Relaxed structures: GaSb/In0.125Al0.625Ga0.25Sb on AlSb(001)

Each layer is strained to the substrate's lattice, and an alloy is one quasirandom cell.

Bulk In0.125Al0.625Ga0.25Sb, strained in its (001) plane (10 Al, 4 Ga, 2 In and 16 Sb atoms), relaxed in r2SCAN+rVV10:
32
Lattice="8.7186 0 0 0 8.7186 0 0 0 12.4507" pbc="T T T"
Ga 4.377 0.012 0.801
In 8.708 0.016 0.793
Ga 4.375 4.348 0.799
Al 8.704 4.343 0.792
Sb 2.189 4.362 2.326
Sb 6.454 0.008 2.421
Sb 6.532 4.348 2.35
Sb 2.269 8.718 2.397
Al 2.201 2.194 3.905
Al 6.522 2.192 3.908
Al 2.199 6.526 3.907
Al 6.521 6.525 3.911
Sb 8.708 2.179 5.423
Sb 0.001 6.538 5.44
Sb 4.373 2.185 5.458
Sb 4.36 6.536 5.473
Ga 4.376 0.009 6.987
Al 8.702 0.008 6.983
Al 8.698 4.35 6.984
Al 4.375 4.352 6.992
Sb 2.189 0.081 8.481
Sb 2.187 4.275 8.47
Sb 6.524 4.366 8.554
Sb 6.528 8.712 8.562
Al 2.206 2.188 10.101
Al 6.518 2.189 10.104
In 2.2 6.53 10.096
Ga 6.508 6.531 10.098
Sb 0.004 2.26 11.592
Sb 4.362 2.179 11.693
Sb 8.625 6.459 11.659
Sb 4.441 6.54 11.752

A superlattice of the two layers (15 Al, 30 Ga, 3 In and 48 Sb atoms), relaxed in r2SCAN:
96
Lattice="8.7186 0 0 0 8.7186 0 0 0 36.8661" pbc="T T T"
Ga 0.005 4.362 0.738
Ga 0.005 8.716 0.732
Ga 4.356 8.715 0.744
Ga 4.355 4.363 0.783
Sb 2.17 4.363 2.277
Sb 6.549 4.361 2.267
Sb 2.178 8.715 2.262
Sb 6.543 8.718 2.253
Ga 2.177 2.177 3.781
Ga 6.544 2.177 3.776
Ga 2.177 6.542 3.788
Ga 6.544 6.542 3.778
Sb 0 2.178 5.298
Sb 4.361 2.179 5.292
Sb 4.362 6.54 5.295
Sb 8.717 6.541 5.301
Ga 0 0.001 6.812
Ga 4.361 0.001 6.811
Ga 0 4.359 6.812
Ga 4.361 4.359 6.812
Sb 2.178 0 8.326
Sb 6.543 0.001 8.327
Sb 2.179 4.359 8.331
Sb 6.541 4.359 8.332
Ga 2.176 2.176 9.846
Ga 6.544 2.176 9.847
Ga 2.176 6.542 9.846
Ga 6.544 6.542 9.846
Sb 0 2.178 11.372
Sb 4.36 2.17 11.352
Sb 0 6.541 11.373
Sb 4.36 6.549 11.352
Ga 4.36 4.359 12.841
Ga 0 0.001 12.898
Ga 4.361 0.001 12.886
Ga 0 4.359 12.891
Sb 2.187 0.001 14.41
Sb 6.533 0.001 14.413
Sb 2.206 4.358 14.375
Sb 6.513 4.359 14.378
Ga 2.205 2.195 15.911
Ga 6.515 2.195 15.914
Ga 2.205 6.524 15.905
Ga 6.515 6.524 15.911
Sb 0.003 2.263 17.38
Sb 0.005 6.456 17.373
Sb 4.359 2.181 17.476
Sb 4.356 6.537 17.47
Al 0.005 4.363 18.996
Ga 4.356 4.363 19.002
In 0.006 8.716 18.992
Ga 4.355 8.715 19
Sb 6.532 4.37 20.531
Sb 2.267 0 20.619
Sb 2.188 4.36 20.55
Sb 6.452 8.708 20.6
Al 2.199 2.193 22.12
Al 6.521 2.192 22.074
Al 2.198 6.526 22.122
Al 6.52 6.525 22.115
Sb 4.384 2.186 23.649
Sb 8.695 2.18 23.615
Sb 8.715 6.538 23.646
Sb 4.362 6.535 23.678
Ga 4.38 0.013 25.183
Al 8.697 0.012 25.179
Al 4.378 4.349 25.19
Al 8.693 4.347 25.181
Sb 2.188 0.083 26.673
Sb 2.185 4.272 26.664
Sb 6.524 4.365 26.754
Sb 6.528 8.713 26.76
Al 2.205 2.187 28.296
Al 6.518 2.188 28.3
In 2.198 6.531 28.292
Ga 6.509 6.532 28.296
Sb 0.002 2.257 29.787
Sb 4.363 2.178 29.885
Sb 4.443 6.541 29.949
Sb 8.622 6.463 29.86
Ga 4.381 0.015 31.449
Ga 4.378 4.345 31.443
Al 8.7 4.34 31.432
In 8.703 0.02 31.45
Sb 2.274 0 33.045
Sb 6.534 4.338 32.999
Sb 2.186 4.361 32.958
Sb 6.45 0.018 33.087
Al 2.202 2.201 34.54
Al 2.202 6.518 34.54
Al 6.518 2.2 34.589
Al 6.52 6.517 34.55
Sb 0.013 2.182 36.076
Sb 4.348 2.202 36.121
Sb 0.004 6.536 36.063
Sb 4.358 6.517 36.106
